Relaxed surfaces of MnCr8 (I4/mmm)

Miller indices refer to the conventional cell with roughly a = 8.4 Å, c = 2.8 Å. A slab's termination, or an adsorbate's site, needn't be the most stable one. Unless it was free, the lattice is the bulk crystal's, which may come from another functional.

A (001) slab (64 Cr and 8 Mn atoms), relaxed in PBEsol:
72
Lattice="8.4337 0 0 0 8.4337 0 0 0 24.1218" pbc="T T F"
Mn 4.217 4.217 7.059
Cr 1.406 1.406 7.21
Cr 4.217 1.416 7.198
Cr 7.028 1.406 7.21
Cr 1.416 4.217 7.198
Cr 7.018 4.217 7.198
Cr 1.406 7.028 7.21
Cr 4.217 7.018 7.198
Cr 7.028 7.028 7.21
Mn 0 0 8.51
Cr 2.807 0 8.504
Cr 5.627 0 8.504
Cr 0 2.807 8.504
Cr 2.812 2.812 8.484
Cr 5.621 2.812 8.484
Cr 0 5.627 8.504
Cr 2.812 5.621 8.484
Cr 5.621 5.621 8.484
Cr 1.408 1.408 9.969
Cr 4.217 1.419 9.963
Cr 7.025 1.408 9.969
Cr 1.419 4.217 9.963
Mn 4.217 4.217 9.986
Cr 7.015 4.217 9.963
Cr 1.408 7.025 9.969
Cr 4.217 7.015 9.963
Cr 7.025 7.025 9.969
Mn 0 0 11.345
Cr 2.805 0 11.349
Cr 5.629 0 11.349
Cr 0 2.805 11.349
Cr 2.808 2.808 11.345
Cr 5.626 2.808 11.345
Cr 0 5.629 11.349
Cr 2.808 5.626 11.345
Cr 5.626 5.626 11.345
Cr 1.409 1.409 12.776
Cr 4.217 1.412 12.773
Cr 7.025 1.409 12.776
Cr 1.412 4.217 12.773
Mn 4.217 4.217 12.777
Cr 7.022 4.217 12.773
Cr 1.409 7.025 12.776
Cr 4.217 7.022 12.773
Cr 7.025 7.025 12.776
Mn 0 0 14.136
Cr 2.798 0 14.159
Cr 5.635 0 14.159
Cr 0 2.798 14.159
Cr 2.808 2.808 14.152
Cr 5.625 2.808 14.152
Cr 0 5.635 14.159
Cr 2.808 5.625 14.152
Cr 5.625 5.625 14.152
Cr 1.404 1.404 15.638
Cr 4.217 1.41 15.618
Cr 7.029 1.404 15.638
Cr 1.41 4.217 15.618
Mn 4.217 4.217 15.612
Cr 7.024 4.217 15.618
Cr 1.404 7.029 15.638
Cr 4.217 7.024 15.618
Cr 7.029 7.029 15.638
Cr 2.801 0 16.924
Cr 5.633 0 16.924
Cr 0 2.801 16.924
Cr 2.811 2.811 16.912
Cr 5.623 2.811 16.912
Cr 0 5.633 16.924
Cr 2.811 5.623 16.912
Cr 5.623 5.623 16.912
Mn 0 0 17.061

A (110) slab (32 Cr and 4 Mn atoms), relaxed in PBEsol with the first 12 atoms held:
36
Lattice="2.8119 0 0 0 11.927 0 0 0 24.2254" pbc="T T F"
Cr 0 0 11.114
Cr 1.406 1.982 11.122
Cr 0 3.982 11.122
Cr 1.406 5.964 11.114
Cr 0 7.945 11.122
Cr 1.406 9.945 11.122
Mn 1.406 0 13.104
Cr 0 1.99 13.104
Cr 1.406 3.974 13.104
Mn 0 5.964 13.104
Cr 1.406 7.953 13.104
Cr 0 9.938 13.104
Mn 0 0 7.214
Cr 1.406 2.001 7.154
Cr 0 3.963 7.154
Mn 1.406 5.964 7.214
Cr 0 7.964 7.154
Cr 1.406 9.926 7.154
Cr 1.406 0 9.125
Cr 0 1.992 9.113
Cr 1.406 3.971 9.113
Cr 0 5.964 9.125
Cr 1.406 7.956 9.113
Cr 0 9.935 9.113
Cr 0 0 15.108
Cr 1.406 1.981 15.087
Cr 0 3.982 15.087
Cr 1.406 5.964 15.108
Cr 0 7.945 15.087
Cr 1.406 9.946 15.087
Cr 1.406 0 17.027
Cr 0 1.994 17.02
Cr 1.406 3.969 17.02
Cr 0 5.964 17.027
Cr 1.406 7.958 17.02
Cr 0 9.933 17.02

A (211) slab (80 Cr and 10 Mn atoms), relaxed in PBEsol:
90
Lattice="8.8901 0 0 -1.7788 9.9795 0 0 0 24.8098" pbc="T T F"
Cr 3.596 1.416 7.276
Cr 1.822 3.078 7.297
Cr 0.028 4.726 7.289
Cr 7.152 6.406 7.276
Cr 5.378 8.068 7.297
Cr 3.584 9.716 7.289
Cr 8.047 0.236 7.928
Cr 6.267 1.879 7.919
Cr 2.712 5.226 7.928
Cr 0.933 6.869 7.919
Mn 4.473 3.556 7.994
Mn -0.861 8.545 7.994
Cr 1.794 0.697 8.592
Cr 0.008 2.35 8.626
Cr 7.111 4.026 8.622
Cr 5.35 5.687 8.592
Cr 3.563 7.34 8.626
Cr 1.777 9.016 8.622
Cr 4.431 1.194 9.384
Cr 2.65 2.863 9.386
Cr 0.883 4.529 9.387
Cr -0.903 6.184 9.384
Cr 6.206 7.852 9.386
Cr 4.438 9.518 9.387
Cr 7.095 1.675 10.127
Cr 5.327 3.338 10.145
Cr 1.76 6.664 10.127
Cr -0.008 8.328 10.145
Mn 8.867 0.021 10.157
Mn 3.533 5.01 10.157
Cr 2.644 0.482 10.889
Cr 0.878 2.145 10.892
Cr 7.993 3.8 10.903
Cr 6.199 5.471 10.889
Cr 4.434 7.135 10.892
Cr 2.659 8.789 10.903
Cr 5.341 0.954 11.659
Cr 3.556 2.624 11.654
Cr 1.778 4.281 11.658
Cr 0.007 5.944 11.659
Cr 7.112 7.614 11.654
Cr 5.334 9.271 11.658
Mn 8.001 1.426 12.405
Cr 6.221 3.09 12.4
Cr 4.445 4.752 12.41
Mn 2.666 6.416 12.405
Cr 0.887 8.079 12.4
Cr -0.889 9.742 12.41
Cr 3.555 0.228 13.155
Cr 1.77 1.898 13.15
Cr -0.001 3.561 13.152
Cr 7.111 5.218 13.155
Cr 5.326 6.888 13.15
Cr 3.554 8.551 13.152
Cr 6.233 0.707 13.918
Cr 4.468 2.371 13.921
Cr 2.674 4.042 13.907
Cr 0.899 5.697 13.918
Cr -0.867 7.36 13.921
Cr 6.229 9.032 13.907
Cr 0.016 1.178 14.683
Mn 7.134 2.832 14.652
Cr 5.34 4.504 14.665
Cr 3.572 6.167 14.683
Mn 1.8 7.821 14.652
Cr 0.006 9.493 14.665
Cr 2.68 1.658 15.426
Cr 0.894 3.313 15.423
Cr -0.874 4.979 15.424
Cr 6.236 6.648 15.426
Cr 4.45 8.303 15.423
Cr 2.682 9.969 15.424
Cr 7.104 0.502 16.184
Cr 5.317 2.155 16.218
Cr 3.556 3.816 16.187
Cr 1.769 5.492 16.184
Cr -0.018 7.145 16.218
Cr 7.111 8.806 16.187
Mn 6.194 4.286 16.816
Mn 0.859 9.276 16.816
Cr 0.844 0.973 16.891
Cr 7.955 2.616 16.882
Cr 4.4 5.963 16.891
Cr 2.62 7.606 16.882
Cr 3.515 1.436 17.534
Cr 1.748 3.116 17.521
Cr -0.045 4.764 17.513
Cr 7.071 6.426 17.534
Cr 5.304 8.106 17.521
Cr 3.511 9.754 17.513

A (100) slab (32 Cr and 4 Mn atoms), relaxed in PBEsol:
36
Lattice="2.8119 0 0 0 8.4337 0 0 0 29.7594" pbc="T T F"
Cr 1.406 1.411 7.2
Cr 1.406 4.217 7.206
Cr 1.406 7.022 7.2
Mn 0 0 8.516
Cr 0 2.805 8.511
Cr 0 5.628 8.511
Cr 1.406 1.408 9.972
Cr 1.406 4.217 9.982
Cr 1.406 7.026 9.972
Cr 0 0 11.347
Cr 0 2.806 11.35
Cr 0 5.628 11.35
Cr 1.406 1.414 12.778
Mn 1.406 4.217 12.773
Cr 1.406 7.02 12.778
Cr 0 0 14.177
Cr 0 2.81 14.166
Cr 0 5.623 14.166
Cr 1.406 1.407 15.594
Cr 1.406 4.217 15.582
Cr 1.406 7.027 15.594
Mn 0 0 16.987
Cr 0 2.803 16.982
Cr 0 5.63 16.982
Cr 1.406 1.411 18.409
Cr 1.406 4.217 18.413
Cr 1.406 7.023 18.409
Cr 0 0 19.777
Cr 0 2.809 19.787
Cr 0 5.624 19.787
Cr 1.406 1.412 21.249
Mn 1.406 4.217 21.243
Cr 1.406 7.022 21.249
Cr 0 0 22.554
Cr 0 2.806 22.559
Cr 0 5.628 22.559

A (310) slab (64 Cr and 8 Mn atoms), relaxed in PBEsol:
72
Lattice="2.8119 0 0 0 26.6697 0 0 0 24.0604" pbc="T T F"
Cr 0 3.569 7.204
Cr 1.406 8.036 7.243
Cr 0 12.48 7.23
Cr 1.406 16.904 7.204
Cr 0 21.371 7.243
Cr 1.406 25.815 7.23
Cr 0 0.835 8.014
Mn 1.406 5.293 8.014
Cr 0 9.728 8.007
Cr 1.406 14.17 8.014
Mn 0 18.628 8.014
Cr 1.406 23.063 8.007
Cr 1.406 2.649 8.898
Cr 0 7.104 8.893
Cr 1.406 11.548 8.892
Cr 0 15.983 8.898
Cr 1.406 20.439 8.893
Cr 0 24.883 8.892
Cr 0 4.449 9.805
Cr 1.406 8.905 9.796
Cr 0 13.328 9.809
Cr 1.406 17.784 9.805
Cr 0 22.24 9.796
Cr 1.406 26.662 9.809
Cr 0 1.788 10.703
Cr 1.406 6.234 10.692
Mn 0 10.686 10.698
Cr 1.406 15.123 10.703
Cr 0 19.569 10.692
Mn 1.406 24.021 10.698
Cr 1.406 3.564 11.592
Cr 0 8.016 11.586
Cr 1.406 12.454 11.593
Cr 0 16.898 11.592
Cr 1.406 21.351 11.586
Cr 0 25.789 11.593
Cr 1.406 0.881 12.467
Cr 0 5.319 12.475
Cr 1.406 9.771 12.468
Cr 0 14.216 12.467
Cr 1.406 18.653 12.475
Cr 0 23.106 12.468
Mn 0 2.649 13.363
Cr 1.406 7.101 13.369
Cr 0 11.547 13.358
Mn 1.406 15.984 13.363
Cr 0 20.436 13.369
Cr 1.406 24.882 13.358
Cr 0 0.007 14.252
Cr 1.406 4.43 14.264
Cr 0 8.886 14.255
Cr 1.406 13.342 14.252
Cr 0 17.765 14.264
Cr 1.406 22.221 14.255
Cr 1.406 1.787 15.168
Cr 0 6.231 15.167
Cr 1.406 10.686 15.163
Cr 0 15.122 15.168
Cr 1.406 19.566 15.167
Cr 0 24.021 15.163
Mn 1.406 8.042 16.047
Cr 0 12.499 16.046
Mn 0 21.376 16.047
Cr 1.406 25.834 16.046
Cr 0 3.607 16.053
Cr 1.406 16.942 16.053
Cr 0 0.855 16.83
Cr 1.406 5.298 16.817
Cr 1.406 14.19 16.83
Cr 0 18.633 16.817
Cr 0 9.766 16.857
Cr 1.406 23.101 16.857

A (101) slab (64 Cr and 8 Mn atoms), relaxed in PBEsol:
72
Lattice="8.4337 0 0 0 8.8901 0 0 0 24.0603" pbc="T T F"
Cr 0 2.672 7.248
Cr 2.803 2.696 7.214
Cr 5.63 2.696 7.214
Cr 1.414 7.142 7.214
Cr 4.217 7.117 7.248
Cr 7.02 7.142 7.214
Cr 1.409 4.397 8.001
Mn 4.217 4.392 8.02
Cr 7.025 4.397 8.001
Mn 0 8.837 8.02
Cr 2.808 8.842 8.001
Cr 5.626 8.842 8.001
Cr 1.404 1.766 8.894
Cr 4.217 1.763 8.894
Cr 7.03 1.766 8.894
Cr 0 6.208 8.894
Cr 2.813 6.211 8.894
Cr 5.621 6.211 8.894
Cr 0 3.551 9.809
Cr 2.808 3.564 9.797
Cr 5.626 3.564 9.797
Cr 1.409 8.009 9.797
Cr 4.217 7.996 9.809
Cr 7.025 8.009 9.797
Mn 0 0.905 10.705
Cr 2.803 0.899 10.693
Cr 5.63 0.899 10.693
Cr 1.414 5.345 10.693
Cr 7.02 5.345 10.693
Mn 4.217 5.35 10.705
Cr 1.408 2.677 11.591
Cr 4.217 2.68 11.586
Cr 7.026 2.677 11.591
Cr 0 7.125 11.586
Cr 2.809 7.122 11.591
Cr 5.625 7.122 11.591
Cr 0 4.433 12.475
Cr 2.809 4.437 12.469
Cr 5.625 4.437 12.469
Cr 1.408 8.882 12.469
Cr 4.217 8.878 12.475
Cr 7.026 8.882 12.469
Mn 0 1.763 13.355
Cr 2.803 1.769 13.368
Cr 5.63 1.769 13.368
Cr 1.414 6.214 13.368
Mn 4.217 6.208 13.355
Cr 7.02 6.214 13.368
Cr 1.409 3.55 14.263
Cr 7.025 3.55 14.263
Cr 4.217 3.562 14.252
Cr 0 8.008 14.252
Cr 2.808 7.995 14.263
Cr 5.626 7.995 14.263
Cr 1.404 0.902 15.167
Cr 4.217 0.906 15.166
Cr 7.03 0.902 15.167
Cr 2.813 5.347 15.167
Cr 5.621 5.347 15.167
Cr 0 5.351 15.166
Mn 0 2.721 16.04
Mn 4.217 7.166 16.04
Cr 2.808 2.717 16.059
Cr 5.626 2.717 16.059
Cr 1.409 7.162 16.059
Cr 7.025 7.162 16.059
Cr 1.414 4.417 16.847
Cr 4.217 4.441 16.812
Cr 7.02 4.417 16.847
Cr 0 8.886 16.812
Cr 2.803 8.862 16.847
Cr 5.63 8.862 16.847

A (110) slab (32 Cr and 4 Mn atoms), relaxed in PBEsol:
36
Lattice="2.8119 0 0 0 11.927 0 0 0 24.2226" pbc="T T F"
Cr 1.406 0 7.183
Cr 0 1.967 7.207
Cr 1.406 3.997 7.207
Cr 0 5.964 7.183
Cr 1.406 7.931 7.207
Cr 0 9.96 7.207
Mn 0 0 9.13
Cr 1.406 1.986 9.118
Cr 0 3.977 9.118
Mn 1.406 5.964 9.13
Cr 0 7.95 9.118
Cr 1.406 9.941 9.118
Cr 1.406 0 11.125
Cr 0 1.983 11.109
Cr 1.406 3.98 11.109
Cr 0 5.964 11.125
Cr 1.406 7.947 11.109
Cr 0 9.944 11.109
Cr 0 0 13.098
Cr 1.406 1.983 13.113
Cr 0 3.98 13.113
Cr 1.406 5.964 13.098
Cr 0 7.947 13.113
Cr 1.406 9.944 13.113
Mn 1.406 0 15.092
Cr 0 1.986 15.105
Cr 1.406 3.977 15.105
Mn 0 5.964 15.092
Cr 1.406 7.95 15.105
Cr 0 9.941 15.105
Cr 0 0 17.04
Cr 1.406 1.967 17.016
Cr 0 3.997 17.016
Cr 1.406 5.964 17.04
Cr 0 7.931 17.016
Cr 1.406 9.96 17.016

A (210) slab (48 Cr and 6 Mn atoms, net moment 0.8 μB), relaxed in PBEsol with the first 24 atoms held:
54
Lattice="2.8119 0 0 0 18.8583 0 0 0 24.9759" pbc="T T F"
Cr 1.406 4.404 10.293
Cr 1.406 10.694 10.281
Cr 1.406 16.971 10.284
Mn 0 0 10.913
Cr 0 6.287 10.912
Cr 0 12.572 10.915
Cr 1.406 1.887 11.542
Cr 1.406 8.164 11.546
Cr 1.406 14.454 11.534
Cr 0 3.77 12.17
Cr 0 10.062 12.178
Cr 0 16.352 12.167
Mn 1.406 5.657 12.799
Cr 1.406 11.944 12.797
Cr 1.406 18.229 12.801
Cr 0 1.253 13.42
Cr 0 7.545 13.428
Cr 0 13.822 13.432
Cr 1.406 3.151 14.052
Cr 1.406 9.428 14.056
Cr 1.406 15.719 14.064
Cr 0 5.028 14.687
Mn 0 11.315 14.685
Cr 0 17.602 14.683
Mn 0 7.56 7.186
Cr 0 13.878 7.236
Cr 0 1.296 7.267
Cr 1.406 3.108 7.822
Cr 1.406 9.44 7.818
Cr 1.406 15.668 7.803
Cr 0 4.979 8.409
Cr 0 11.272 8.392
Cr 0 17.545 8.416
Cr 1.406 0.599 8.994
Cr 1.406 6.881 9.006
Mn 1.406 13.159 9.014
Cr 0 2.502 9.684
Cr 0 8.797 9.664
Cr 0 15.081 9.673
Cr 1.406 0.631 15.305
Cr 1.406 6.912 15.279
Cr 1.406 13.198 15.301
Cr 0 2.544 15.961
Cr 0 8.839 15.953
Cr 0 15.118 15.983
Cr 1.406 4.447 16.567
Cr 1.406 10.721 16.575
Mn 1.406 17.031 16.555
Cr 0 12.605 17.149
Cr 0 0.056 17.205
Cr 0 6.336 17.161
Cr 1.406 1.835 17.732
Cr 1.406 8.119 17.702
Cr 1.406 14.416 17.702

A (210) slab (48 Cr and 6 Mn atoms), relaxed in PBEsol:
54
Lattice="2.8119 0 0 0 18.8583 0 0 0 24.9743" pbc="T T F"
Cr 1.406 1.946 7.226
Cr 1.406 8.306 7.274
Cr 1.406 14.512 7.267
Mn 0 3.748 7.822
Cr 0 10.045 7.784
Cr 0 16.302 7.788
Cr 1.406 5.65 8.368
Cr 1.406 11.909 8.42
Cr 1.406 18.189 8.399
Cr 0 1.223 8.993
Cr 0 7.536 8.999
Cr 0 13.821 9.031
Cr 1.406 3.147 9.673
Mn 1.406 9.444 9.68
Cr 1.406 15.722 9.675
Cr 0 5.048 10.257
Cr 0 11.327 10.268
Cr 0 17.593 10.271
Cr 1.406 0.637 10.923
Cr 1.406 6.939 10.904
Cr 1.406 13.213 10.927
Cr 0 2.52 11.528
Cr 0 8.805 11.547
Mn 0 15.087 11.555
Cr 1.406 4.405 12.175
Cr 1.406 10.688 12.173
Cr 1.406 16.982 12.182
Cr 0 6.285 12.802
Cr 0 12.567 12.8
Cr 0 18.849 12.792
Mn 1.406 1.885 13.419
Cr 1.406 8.168 13.428
Cr 1.406 14.453 13.446
Cr 0 3.759 14.047
Cr 0 10.034 14.07
Cr 0 16.336 14.051
Cr 1.406 5.646 14.707
Cr 1.406 11.924 14.717
Cr 1.406 18.238 14.703
Cr 0 1.25 15.299
Mn 0 7.528 15.294
Cr 0 13.826 15.302
Cr 1.406 3.152 15.944
Cr 1.406 9.437 15.975
Cr 1.406 15.749 15.981
Cr 0 5.063 16.554
Cr 0 11.322 16.607
Cr 0 17.642 16.575
Cr 1.406 0.671 17.186
Cr 1.406 6.927 17.191
Mn 1.406 13.224 17.152
Cr 0 2.461 17.708
Cr 0 8.667 17.7
Cr 0 15.026 17.748
